Relaxed structures from a DFT study of these cases:
- bulk polar (Pca21) HfO2; stress-free
- bulk fcc Rh; stress-free
- a shorted capacitor of polar (Pca21) HfO2 (111) between Rh(111) electrodes; 6 cation planes thick, fcc Rh strained to fit the film, abrupt single-domain model

They can include metastable forms, forms that only their symmetry keeps from distorting, and reference structures, such as a clean host or a free molecule. Many lattices were held, and may come from another functional. Learned potentials proposed many of the starting structures, and made any amorphous part.

A periodic stack of film and electrode (24 Hf, 48 O and 35 Rh atoms), relaxed in r2SCAN+rVV10 with its third lattice vector free:
107
Lattice="-3.4706 6.1986 0 -7.2375 0 0 -0.595 -0.9639 28.9654" pbc="T T T"
Hf -8.968 3.145 0.128
O -3.551 1.911 0.463
O -6.972 2.858 0.941
O -9.063 5.283 0.914
O -0.708 0.339 1.683
O -4.637 3.66 1.88
O -6.868 6.115 2.04
O -1.912 3.125 2.244
Hf -3.611 1.96 2.717
O -5.528 1.084 2.756
Hf -7.328 2.015 2.844
Hf -8.697 5.177 2.957
Hf -5.204 5.246 3.039
O -6.974 4.012 3.462
O -1.824 1.133 3.778
O -3.27 4.992 3.844
O -4.165 2.465 4.599
O -8.101 5.744 4.901
O -6.883 2.024 5.014
O -5.387 5.235 5.176
O -9.006 3.2 5.645
Hf -7.061 4.047 5.681
Hf -3.57 4.125 5.784
Hf -1.465 1.089 5.865
Hf -5.208 1.167 5.975
O -6.983 -0.081 6.393
O -5.28 3.246 6.716
O -3.266 0.923 6.785
O -7.633 4.559 7.559
O -8.102 1.663 7.821
O -3.11 4.13 7.941
O -5.391 1.144 8.108
Hf -7.069 -0.042 8.616
O -5.241 5.314 8.556
Hf -3.573 0.033 8.72
Hf -4.934 3.206 8.802
Hf -8.675 3.277 8.912
O -3.217 2.026 9.329
O -6.73 3.03 9.732
O -8.76 5.357 9.663
O -7.655 0.478 10.493
O -4.31 3.808 10.717
O -3.105 0.012 10.874
O -8.848 3.26 11.054
O -5.239 1.208 11.505
Hf -3.298 2.066 11.52
Hf -7.05 2.129 11.65
Hf -8.387 5.299 11.748
Hf -4.894 5.369 11.879
O -6.65 4.122 12.305
O -1.553 1.271 12.611
O -10.187 5.199 12.688
O -3.964 2.728 13.285
O -4.237 -0.284 13.664
O -6.633 2.11 13.788
O -5.068 5.41 14.05
O -8.663 3.418 14.41
Hf -6.77 4.179 14.498
Hf -3.291 4.2 14.609
Hf -8.355 1.21 14.681
Hf -4.929 1.289 14.698
O -6.585 0.029 15.219
O -3.003 1.528 15.341
O -5.062 3.316 15.396
Rh -5.93 0.373 17.238
Rh -7.348 4.822 17.307
Rh -1.258 -0.48 17.413
Rh -3.246 1.298 17.351
Rh -7.917 2.207 17.361
Rh -5.316 3.085 17.388
Rh -9.92 3.963 17.426
Rh -4.371 0.131 19.452
Rh -1.731 1.023 19.53
Rh -6.364 1.887 19.476
Rh -3.773 2.772 19.519
Rh -5.817 4.555 19.522
Rh -8.386 3.678 19.57
Rh -10.429 5.434 19.555
Rh -2.798 -0.143 21.688
Rh -7.44 0.723 21.708
Rh -4.835 1.62 21.656
Rh -9.468 2.494 21.712
Rh -6.853 3.398 21.699
Rh -4.265 4.274 21.714
Rh -8.885 5.158 21.703
Rh -5.876 0.459 23.808
Rh -1.256 -0.457 23.915
Rh -3.272 1.35 23.885
Rh -7.939 2.204 23.872
Rh -5.304 3.106 23.863
Rh -9.952 4 23.907
Rh -7.333 4.874 23.868
Rh -4.347 0.178 25.97
Rh -1.749 1.012 26.037
Rh -6.336 1.951 25.964
Rh -8.393 3.696 25.964
Rh -6.891 -0.653 26.06
Rh -3.797 2.833 26.069
Rh -5.828 4.57 26.088
O -8.464 3.426 27.92
O -1.747 0.57 28.058
O -6.252 0.054 28.194
O -3.962 3.125 28.181
O -6.131 4.258 28.575
Hf -4.189 5.127 28.781
Hf -5.825 2.133 28.853
Hf -7.991 5.143 28.914
